Relaxed crystal structures

In27BiAs26 (F-43m), relaxed in HSEsol:
{"group": "F-43m", "cell": {"a": 18.202}, "sites": [["Bi", "4a", 0, 0, 0], ["As", "48h", 0.1679, 0.1679, -0.0004], ["As", "24f", 0.3336, 0, 0], ["As", "16e", 0.3332, 0.3332, 0.3332], ["As", "16e", 0.6667, 0.6667, 0.6667], ["In", "16e", 0.0885, 0.0885, 0.0885], ["In", "16e", 0.4165, 0.4165, 0.4165], ["In", "4d", 0.75, 0.75, 0.75], ["In", "24g", 0.0832, 0.25, 0.25], ["In", "48h", 0.0832, 0.0832, 0.7497]]}

AgIn26As26I (F-43m), relaxed in HSEsol:
{"group": "F-43m", "cell": {"a": 18.209}, "sites": [["I", "4a", 0, 0, 0], ["As", "48h", 0.168, 0.168, -0.0032], ["As", "24f", 0.3339, 0, 0], ["As", "16e", 0.3334, 0.3334, 0.3334], ["As", "16e", 0.6697, 0.6697, 0.6697], ["In", "16e", 0.097, 0.097, 0.097], ["In", "16e", 0.417, 0.417, 0.417], ["Ag", "4d", 0.75, 0.75, 0.75], ["In", "24g", 0.0828, 0.25, 0.25], ["In", "48h", 0.0845, 0.0845, 0.7445]]}

AgIn26As26I (R3m), relaxed in HSEsol:
{"group": "R3m", "cell": {"a": 12.883, "c": 31.419}, "sites": [["I", "3a", 0, 0, -0.0011], ["As", "3a", 0, 0, 0.3334], ["As", "3a", 0, 0, 0.6674], ["As", "9b", -0.1097, 0.1097, 0.1096], ["As", "9b", 0.1116, -0.1116, -0.1123], ["As", "9b", 0.1102, -0.1102, 0.2216], ["As", "9b", -0.1111, 0.1111, -0.2218], ["As", "9b", 0.2222, -0.2222, 0.1109], ["As", "9b", -0.223, 0.223, -0.1114], ["As", "18c", 0.3379, 0.3356, 0.0015], ["Ag", "3a", 0, 0, 0.0936], ["In", "3a", 0, 0, 0.4172], ["In", "3a", 0, 0, 0.7513], ["In", "9b", -0.111, 0.111, 0.1917], ["In", "9b", 0.1266, -0.1266, -0.031], ["In", "9b", 0.1109, -0.1109, 0.305], ["In", "9b", -0.1121, 0.1121, -0.1386], ["In", "9b", 0.2212, -0.2212, 0.1942], ["In", "9b", -0.2227, 0.2227, -0.0284], ["In", "18c", 0.3328, 0.3304, 0.0859]]}

AgIn26As26I (R3m), relaxed in PBEsol:
{"group": "R3m", "cell": {"a": 12.966, "c": 31.644}, "sites": [["I", "3a", 0, 0, -0.0006], ["As", "3a", 0, 0, 0.3335], ["As", "3a", 0, 0, 0.6674], ["As", "9b", -0.1084, 0.1084, 0.1096], ["As", "9b", 0.1116, -0.1116, -0.1125], ["As", "9b", 0.1102, -0.1102, 0.2218], ["As", "9b", -0.1111, 0.1111, -0.2219], ["As", "9b", 0.2221, -0.2221, 0.1109], ["As", "9b", -0.2231, 0.2231, -0.1115], ["As", "18c", 0.3381, 0.3354, 0.0017], ["Ag", "3a", 0, 0, 0.0924], ["In", "3a", 0, 0, 0.4172], ["In", "3a", 0, 0, 0.7512], ["In", "9b", -0.1108, 0.1108, 0.1918], ["In", "9b", 0.1267, -0.1267, -0.0311], ["In", "9b", 0.1109, -0.1109, 0.3052], ["In", "9b", -0.1122, 0.1122, -0.1386], ["In", "9b", 0.2211, -0.2211, 0.1942], ["In", "9b", -0.2227, 0.2227, -0.0285], ["In", "18c", 0.3325, 0.3299, 0.086]]}

CuIn26As26I (R3m), relaxed in HSEsol:
{"group": "R3m", "cell": {"a": 12.836, "c": 31.407}, "sites": [["I", "3a", 0, 0, 0.0027], ["As", "3a", 0, 0, 0.3336], ["As", "3a", 0, 0, 0.6672], ["As", "9b", -0.1037, 0.1037, 0.1089], ["As", "9b", 0.1117, -0.1117, -0.1128], ["As", "9b", 0.1103, -0.1103, 0.2221], ["As", "9b", -0.1115, 0.1115, -0.2224], ["As", "9b", 0.2221, -0.2221, 0.111], ["As", "9b", -0.2229, 0.2229, -0.1115], ["As", "18c", 0.3372, 0.3347, 0.0016], ["Cu", "3a", 0, 0, 0.0942], ["In", "3a", 0, 0, 0.4172], ["In", "3a", 0, 0, 0.7511], ["In", "9b", -0.1101, 0.1101, 0.1913], ["In", "9b", 0.1258, -0.1258, -0.0314], ["In", "9b", 0.111, -0.111, 0.3053], ["In", "9b", -0.1122, 0.1122, -0.1392], ["In", "9b", 0.2212, -0.2212, 0.1941], ["In", "9b", -0.2227, 0.2227, -0.0286], ["In", "18c", 0.3299, 0.3271, 0.0859]]}

AuIn26As26I (R3m), relaxed in HSEsol:
{"group": "R3m", "cell": {"a": 12.878, "c": 31.532}, "sites": [["I", "3a", 0, 0, 0.0001], ["As", "3a", 0, 0, 0.3337], ["As", "3a", 0, 0, 0.6673], ["As", "9b", -0.1097, 0.1097, 0.1105], ["As", "9b", 0.1113, -0.1113, -0.1122], ["As", "9b", 0.1104, -0.1104, 0.2222], ["As", "9b", -0.1111, 0.1111, -0.222], ["As", "9b", 0.2223, -0.2223, 0.1114], ["As", "9b", -0.2229, 0.2229, -0.1112], ["As", "18c", 0.3373, 0.335, 0.0014], ["Au", "3a", 0, 0, 0.1014], ["In", "3a", 0, 0, 0.4171], ["In", "3a", 0, 0, 0.7509], ["In", "9b", -0.1109, 0.1109, 0.1926], ["In", "9b", 0.1256, -0.1256, -0.0311], ["In", "9b", 0.1109, -0.1109, 0.3053], ["In", "9b", -0.1122, 0.1122, -0.1388], ["In", "9b", 0.2213, -0.2213, 0.1945], ["In", "9b", -0.2228, 0.2228, -0.0284], ["In", "18c", 0.332, 0.3309, 0.0854]]}

In27As26I (F-43m), relaxed in PBEsol:
{"group": "F-43m", "cell": {"a": 18.407}, "sites": [["I", "4a", 0, 0, 0], ["As", "48h", 0.1683, 0.1683, -0.0025], ["As", "24f", 0.3346, 0, 0], ["As", "16e", 0.3333, 0.3333, 0.3333], ["As", "16e", 0.6669, 0.6669, 0.6669], ["In", "16e", 0.0964, 0.0964, 0.0964], ["In", "16e", 0.4163, 0.4163, 0.4163], ["In", "4d", 0.75, 0.75, 0.75], ["In", "24g", 0.0838, 0.25, 0.25], ["In", "48h", 0.0828, 0.0828, 0.7477]]}

NaIn26As26I (R3m), relaxed in HSEsol:
{"group": "R3m", "cell": {"a": 12.903, "c": 31.473}, "sites": [["I", "3a", 0, 0, -0.0156], ["As", "3a", 0, 0, 0.3334], ["As", "3a", 0, 0, 0.6674], ["As", "9b", -0.1093, 0.1093, 0.1093], ["As", "9b", 0.1129, -0.1129, -0.1132], ["As", "9b", 0.1102, -0.1102, 0.2217], ["As", "9b", -0.111, 0.111, -0.2216], ["As", "9b", 0.2221, -0.2221, 0.1107], ["As", "9b", -0.2231, 0.2231, -0.1116], ["As", "18c", 0.3386, 0.3358, 0.0018], ["Na", "3a", 0, 0, 0.0751], ["In", "3a", 0, 0, 0.4172], ["In", "3a", 0, 0, 0.7513], ["In", "9b", -0.11, 0.11, 0.1909], ["In", "9b", 0.1312, -0.1312, -0.0324], ["In", "9b", 0.111, -0.111, 0.3051], ["In", "9b", -0.1121, 0.1121, -0.1384], ["In", "9b", 0.2211, -0.2211, 0.194], ["In", "9b", -0.2228, 0.2228, -0.0286], ["In", "18c", 0.3334, 0.3298, 0.0864]]}

AgIn27As27I (R3), relaxed in HSEsol:
{"group": "R3", "cell": {"a": 22.71, "c": 10.475}, "sites": [["I", "3a", 0, 0, -0.003], ["Ag", "3a", 0, 0, 0.2847], ["As", "9b", 0.0734, 0.217, 0.0038], ["As", "9b", 0.2157, 0.1444, 0.0044], ["As", "9b", 0.143, 0.4294, -0.0015], ["As", "9b", 0.4279, 0.2859, 0.0011], ["As", "9b", 0.5011, 0.4994, 0.0003], ["As", "9b", 0.285, 0.3559, 0.002], ["As", "9b", 0.3571, 0.0715, -0.0002], ["As", "9b", 0.2151, 0.6432, -0.0026], ["As", "9b", 0.7847, 0.3564, -0.0068], ["In", "9b", 0.0734, 0.2142, 0.2564], ["In", "9b", 0.2135, 0.1435, 0.2569], ["In", "9b", 0.1425, 0.4288, 0.2476], ["In", "9b", 0.4287, 0.2861, 0.2494], ["In", "9b", 0.4995, 0.5001, 0.2503], ["In", "9b", 0.2855, 0.3564, 0.2519], ["In", "9b", 0.3556, 0.0704, 0.2501], ["In", "9b", 0.2116, 0.6428, 0.2439], ["In", "9b", 0.8021, 0.3599, 0.2372]]}

CuIn27As27I (R3), relaxed in HSEsol:
{"group": "R3", "cell": {"a": 11.317, "c": 41.903}, "sites": [["I", "3a", 0, 0, -0.0002], ["As", "3a", 0, 0, 0.2549], ["As", "3a", 0, 0, 0.5002], ["As", "3a", 0, 0, 0.7498], ["As", "9b", 0.1538, 0.4545, -0.001], ["As", "9b", 0.145, 0.4273, 0.2498], ["As", "9b", 0.1443, 0.4289, 0.5004], ["As", "9b", 0.138, 0.4223, 0.7501], ["As", "9b", 0.4339, 0.2905, -0.0001], ["As", "9b", 0.426, 0.2846, 0.2489], ["As", "9b", 0.4288, 0.2854, 0.4997], ["As", "9b", 0.4306, 0.2846, 0.7502], ["In", "3a", 0, 0, 0.0716], ["Cu", "3a", 0, 0, 0.312], ["In", "3a", 0, 0, 0.5627], ["In", "3a", 0, 0, 0.8125], ["In", "9b", 0.1459, 0.4297, 0.0607], ["In", "9b", 0.1345, 0.4249, 0.3123], ["In", "9b", 0.1407, 0.4251, 0.5631], ["In", "9b", 0.1415, 0.4266, 0.8128], ["In", "9b", 0.4296, 0.2907, 0.0624], ["In", "9b", 0.3805, 0.2669, 0.3099], ["In", "9b", 0.4392, 0.2869, 0.5622], ["In", "9b", 0.4291, 0.2861, 0.8126]]}

AgIn27As27I (R3), relaxed in HSE06:
{"group": "R3", "cell": {"a": 22.953, "c": 10.585}, "sites": [["I", "3a", 0, 0, -0.0052], ["Ag", "3a", 0, 0, 0.2865], ["As", "9b", 0.0734, 0.2171, 0.0036], ["As", "9b", 0.2158, 0.1444, 0.0042], ["As", "9b", 0.143, 0.4295, -0.0016], ["As", "9b", 0.4279, 0.2859, 0.0012], ["As", "9b", 0.501, 0.4994, 0.0003], ["As", "9b", 0.285, 0.3558, 0.002], ["As", "9b", 0.3571, 0.0714, -0.0004], ["As", "9b", 0.2148, 0.6432, -0.0021], ["As", "9b", 0.785, 0.3565, -0.0069], ["In", "9b", 0.0734, 0.2142, 0.2564], ["In", "9b", 0.2135, 0.1436, 0.257], ["In", "9b", 0.1424, 0.4286, 0.2474], ["In", "9b", 0.4287, 0.2861, 0.2494], ["In", "9b", 0.4995, 0.5001, 0.2503], ["In", "9b", 0.2855, 0.3564, 0.2519], ["In", "9b", 0.3555, 0.0704, 0.2499], ["In", "9b", 0.2115, 0.6428, 0.2442], ["In", "9b", 0.8027, 0.3601, 0.2369]]}
